Relaxed structures: Fm-3m Pd(100) on I-42m Cu2CdSiTe4(001)

5 cells of Pd(100) on 1 of Cu2CdSiTe4(001), with [031] along [100]; the film is strained by −0.7% and −0.7% in the plane and +1.2% along its normal. The learned potential PET-MAD placed the film on the substrate, for up to three pairs of terminations. DFT then relaxed up to 6 Å on each side of the interface, with the rest of the substrate held and the rest of the film rigid, and the same atoms of each slab alone.

The interface (Cd4Cu8Pd30Si4Te16), relaxed in r2SCAN+rVV10:
62
Lattice="6.1193 0 0 0 6.1193 0 0 0 46.08" pbc="T T F"
Cu 3.054 0.032 6.855
Te 4.938 1.543 6.863
Te 1.202 4.6 6.859
Cd 3.054 3.055 8.4
Si 6.117 0.001 8.495
Te 1.423 1.406 10.069
Te 4.691 4.713 10.064
Cu 3.06 0 11.417
Cu 0 3.06 11.417
Te 4.465 1.655 12.773
Te 1.655 4.465 12.773
Cd 0 0 14.364
Si 3.06 3.06 14.364
Te 1.655 1.655 15.955
Te 4.465 4.465 15.955
Cu 3.06 0 17.311
Cu 0 3.06 17.311
Te 4.714 1.405 18.667
Te 1.405 4.714 18.667
Si 0 0 20.258
Cd 3.06 3.06 20.258
Te 1.405 1.405 21.849
Te 4.714 4.714 21.849
Cu 3.06 0 23.205
Cu 0 3.06 23.205
Te 4.588 1.496 24.507
Te 1.685 4.497 24.601
Si 3.252 2.997 26.017
Te 1.064 1.899 27.112
Cd 0.924 4.997 27.318
Cu 4.771 3.538 27.657
Te 3.857 6.057 27.75
Pd 1.831 0.607 29.346
Pd 0.588 3.065 29.377
Pd 3.007 4.226 29.443
Pd 4.298 1.832 29.481
Pd 5.545 5.47 29.543
Pd 0.034 1.208 31.442
Pd 2.437 2.442 31.429
Pd 4.893 3.618 31.451
Pd 1.214 4.873 31.452
Pd 3.645 6.097 31.456
Pd 1.834 0.592 33.426
Pd 4.285 1.807 33.416
Pd 0.616 3.037 33.423
Pd 3.062 4.26 33.426
Pd 5.507 5.481 33.417
Pd 0.002 1.2 35.382
Pd 2.45 2.423 35.382
Pd 4.898 3.647 35.382
Pd 1.226 4.871 35.382
Pd 3.674 6.095 35.382
Pd 1.837 0.586 37.336
Pd 4.285 1.81 37.336
Pd 0.613 3.034 37.336
Pd 3.061 4.258 37.336
Pd 5.509 5.482 37.336
Pd 0 1.198 39.278
Pd 2.448 2.422 39.278
Pd 4.896 3.646 39.278
Pd 1.224 4.87 39.278
Pd 3.672 6.093 39.278

The strained slab of Fm-3m Pd(100) alone (Pd30), relaxed in r2SCAN+rVV10:
30
Lattice="6.1193 0 0 0 6.1193 0 0 0 23.04" pbc="T T F"
Pd 1.861 0.579 6.649
Pd 4.309 1.804 6.648
Pd 0.638 3.026 6.648
Pd 3.085 4.251 6.649
Pd 5.532 5.476 6.647
Pd 0.025 1.19 8.59
Pd 2.474 2.415 8.592
Pd 4.921 3.639 8.59
Pd 1.249 4.862 8.591
Pd 3.697 6.087 8.592
Pd 1.86 0.578 10.546
Pd 4.309 1.803 10.546
Pd 0.637 3.026 10.545
Pd 3.083 4.251 10.546
Pd 5.531 5.474 10.545
Pd 0.024 1.191 12.497
Pd 2.471 2.415 12.497
Pd 4.919 3.639 12.497
Pd 1.247 4.862 12.497
Pd 3.695 6.086 12.497
Pd 1.859 0.578 14.451
Pd 4.306 1.801 14.451
Pd 0.635 3.025 14.451
Pd 3.082 4.249 14.451
Pd 5.53 5.473 14.451
Pd 0.021 1.189 16.393
Pd 2.469 2.413 16.393
Pd 4.917 3.637 16.393
Pd 1.245 4.861 16.393
Pd 3.693 6.085 16.393
